Relaxed structures from a DFT study of CO adsorbed on Si-terminated tetragonal MoSi2(112)

They can include metastable forms and reference structures, such as a clean host or a free molecule. Learned potentials proposed many of the starting structures, and made any amorphous part.

A slab (CMo24OSi60), relaxed in rev-vdW-DF2 with the first 48 atoms held:
86
Lattice="12.8556 0 0 -3.222 9.6417 0 0 0 25" pbc="T T F"
Si 3.178 3.18 6
Si 9.606 3.18 6
Si -0.039 6.394 6
Si 6.389 6.394 6
Si 3.172 9.608 6
Si 9.6 9.608 6
Si 5.609 2.397 6.673
Si 12.036 2.397 6.673
Si 2.392 5.611 6.673
Si 8.82 5.611 6.673
Si -0.825 8.825 6.673
Si 5.603 8.825 6.673
Mo 1.581 1.583 7.321
Mo 8.009 1.583 7.321
Mo 4.793 4.797 7.321
Mo 11.22 4.797 7.321
Mo 1.576 8.011 7.321
Mo 8.004 8.011 7.321
Si 3.982 0.769 7.968
Si 10.41 0.769 7.968
Si 0.765 3.983 7.968
Si 7.193 3.983 7.968
Si 3.977 7.197 7.968
Si 10.404 7.197 7.968
Si 3.196 3.199 8.641
Si 9.624 3.199 8.641
Si -0.02 6.413 8.641
Si 6.407 6.413 8.641
Si 3.191 9.627 8.641
Si 9.619 9.627 8.641
Mo 5.597 2.385 9.289
Mo 12.024 2.385 9.289
Mo 2.38 5.599 9.289
Mo 8.808 5.599 9.289
Mo -0.836 8.813 9.289
Mo 5.591 8.813 9.289
Si 1.57 1.571 9.937
Si 7.997 1.571 9.937
Si 4.781 4.785 9.937
Si 11.209 4.785 9.937
Si 1.564 7.999 9.937
Si 7.992 7.999 9.937
Si 4 0.787 10.609
Si 10.428 0.787 10.609
Si 0.784 4.001 10.609
Si 7.212 4.001 10.609
Si 3.995 7.215 10.609
Si 10.423 7.215 10.609
Mo 3.189 3.199 11.261
Mo 9.615 3.187 11.262
Mo -0.026 6.407 11.263
Mo 6.386 6.41 11.298
Mo 3.188 9.598 11.274
Mo 9.607 9.61 11.259
Si 5.624 2.39 11.866
Si 12.04 2.399 11.86
Si 2.382 5.612 11.878
Si 8.819 5.606 11.864
Si -0.822 8.83 11.854
Si 5.581 8.856 11.87
Si 8.066 8.001 12.641
Si 1.58 1.569 12.732
Si 4.792 4.781 12.716
Si 11.232 4.782 12.716
Si 1.57 8.018 12.741
Si 8.031 1.573 12.758
Mo 0.787 4.005 13.133
Mo 4.012 0.816 13.163
Mo 10.485 0.826 13.156
Mo 7.244 4.012 13.171
Mo -2.404 7.239 13.177
Mo 4.02 7.262 13.323
Si 6.415 0.04 13.842
Si 9.659 3.136 13.861
Si 3.213 3.175 13.852
Si 6.445 6.288 13.888
Si -0.002 6.404 13.856
Si 9.645 9.603 13.857
Si 9.122 5.459 14.349
Si 6.164 8.623 14.312
Si -0.616 2.34 14.378
Si 5.677 2.442 14.385
Si 2.401 5.488 14.382
Si -0.703 8.828 14.355
C 3.898 7.384 15.338
O 3.873 7.49 16.497

A slab (CMo24OSi60), relaxed in rev-vdW-DF2 with the first 48 atoms held:
86
Lattice="12.8556 0 0 -3.222 9.6417 0 0 0 25" pbc="T T F"
Si 3.178 3.18 6
Si 9.606 3.18 6
Si -0.039 6.394 6
Si 6.389 6.394 6
Si 3.172 9.608 6
Si 9.6 9.608 6
Si 5.609 2.397 6.673
Si 12.036 2.397 6.673
Si 2.392 5.611 6.673
Si 8.82 5.611 6.673
Si -0.825 8.825 6.673
Si 5.603 8.825 6.673
Mo 1.581 1.583 7.321
Mo 8.009 1.583 7.321
Mo 4.793 4.797 7.321
Mo 11.22 4.797 7.321
Mo 1.576 8.011 7.321
Mo 8.004 8.011 7.321
Si 3.982 0.769 7.968
Si 10.41 0.769 7.968
Si 0.765 3.983 7.968
Si 7.193 3.983 7.968
Si 3.977 7.197 7.968
Si 10.404 7.197 7.968
Si 3.196 3.199 8.641
Si 9.624 3.199 8.641
Si -0.02 6.413 8.641
Si 6.407 6.413 8.641
Si 3.191 9.627 8.641
Si 9.619 9.627 8.641
Mo 5.597 2.385 9.289
Mo 12.024 2.385 9.289
Mo 2.38 5.599 9.289
Mo 8.808 5.599 9.289
Mo -0.836 8.813 9.289
Mo 5.591 8.813 9.289
Si 1.57 1.571 9.937
Si 7.997 1.571 9.937
Si 4.781 4.785 9.937
Si 11.209 4.785 9.937
Si 1.564 7.999 9.937
Si 7.992 7.999 9.937
Si 4 0.787 10.609
Si 10.428 0.787 10.609
Si 0.784 4.001 10.609
Si 7.212 4.001 10.609
Si 3.995 7.215 10.609
Si 10.423 7.215 10.609
Mo 3.185 3.182 11.259
Mo 9.621 3.171 11.274
Mo -0.029 6.401 11.263
Mo 6.4 6.413 11.261
Mo 3.185 9.621 11.263
Mo 9.597 9.624 11.298
Si 5.611 2.402 11.854
Si 12.014 2.428 11.87
Si 2.396 5.613 11.86
Si 8.835 5.604 11.866
Si -0.825 8.819 11.864
Si 5.594 8.826 11.879
Si 1.644 1.573 12.641
Si 8.004 1.589 12.74
Si 4.792 4.782 12.732
Si 1.588 7.995 12.716
Si 8.003 7.994 12.716
Si 11.243 4.787 12.756
Mo 3.999 7.219 13.133
Mo 4.029 0.81 13.177
Mo 0.84 4.04 13.156
Mo 7.224 4.029 13.163
Mo -2.401 7.226 13.171
Mo 10.453 0.834 13.323
Si 9.628 3.252 13.842
Si 3.223 3.174 13.857
Si 0.014 6.349 13.861
Si 6.426 6.386 13.852
Si 9.657 9.501 13.887
Si 3.211 9.615 13.856
Si -0.26 2.195 14.311
Si -0.522 8.672 14.349
Si 5.737 2.394 14.355
Si 2.599 5.552 14.377
Si 8.896 5.649 14.385
Si 5.619 8.695 14.383
C 10.331 0.953 15.338
O 10.306 1.058 16.497

A slab (CMo24OSi60), relaxed in rev-vdW-DF2 with the first 48 atoms held:
86
Lattice="12.8556 0 0 -3.222 9.6417 0 0 0 25" pbc="T T F"
Si 3.178 3.18 6
Si 9.606 3.18 6
Si -0.039 6.394 6
Si 6.389 6.394 6
Si 3.172 9.608 6
Si 9.6 9.608 6
Si 5.609 2.397 6.673
Si 12.036 2.397 6.673
Si 2.392 5.611 6.673
Si 8.82 5.611 6.673
Si -0.825 8.825 6.673
Si 5.603 8.825 6.673
Mo 1.581 1.583 7.321
Mo 8.009 1.583 7.321
Mo 4.793 4.797 7.321
Mo 11.22 4.797 7.321
Mo 1.576 8.011 7.321
Mo 8.004 8.011 7.321
Si 3.982 0.769 7.968
Si 10.41 0.769 7.968
Si 0.765 3.983 7.968
Si 7.193 3.983 7.968
Si 3.977 7.197 7.968
Si 10.404 7.197 7.968
Si 3.196 3.199 8.641
Si 9.624 3.199 8.641
Si -0.02 6.413 8.641
Si 6.407 6.413 8.641
Si 3.191 9.627 8.641
Si 9.619 9.627 8.641
Mo 5.597 2.385 9.289
Mo 12.024 2.385 9.289
Mo 2.38 5.599 9.289
Mo 8.808 5.599 9.289
Mo -0.836 8.813 9.289
Mo 5.591 8.813 9.289
Si 1.57 1.571 9.937
Si 7.997 1.571 9.937
Si 4.781 4.785 9.937
Si 11.209 4.785 9.937
Si 1.564 7.999 9.937
Si 7.992 7.999 9.937
Si 4 0.787 10.609
Si 10.428 0.787 10.609
Si 0.784 4.001 10.609
Si 7.212 4.001 10.609
Si 3.995 7.215 10.609
Si 10.423 7.215 10.609
Mo 3.185 3.187 11.264
Mo 9.623 3.195 11.283
Mo -0.025 6.4 11.259
Mo 6.401 6.404 11.271
Mo 3.183 9.619 11.265
Mo 9.607 9.614 11.266
Si 5.6 2.403 11.846
Si 2.389 5.617 11.85
Si 8.818 5.62 11.824
Si -0.822 8.83 11.846
Si 5.601 8.829 11.85
Si 12.035 2.396 11.852
Si 1.593 1.561 12.725
Si 8.014 1.56 12.715
Si -1.605 4.803 12.68
Si 4.797 4.78 12.735
Si 1.586 7.993 12.731
Si 8.018 7.999 12.722
Mo 4.022 0.806 13.178
Mo 10.454 0.808 13.18
Mo 0.801 4.019 13.17
Mo 7.228 4.017 13.176
Mo -2.408 7.224 13.163
Mo 4.016 7.235 13.168
Si 3.214 3.146 13.863
Si 9.596 3.121 13.87
Si 6.429 6.347 13.872
Si 0.002 6.353 13.86
Si 9.646 9.549 13.869
Si 3.217 9.565 13.867
Si -0.556 2.258 14.322
Si 5.852 2.277 14.312
Si 2.612 5.51 14.327
Si -0.608 8.71 14.312
Si 5.826 8.716 14.323
Si 9.065 5.464 14.35
C 9.016 5.156 16.185
O 9.068 5.028 17.33
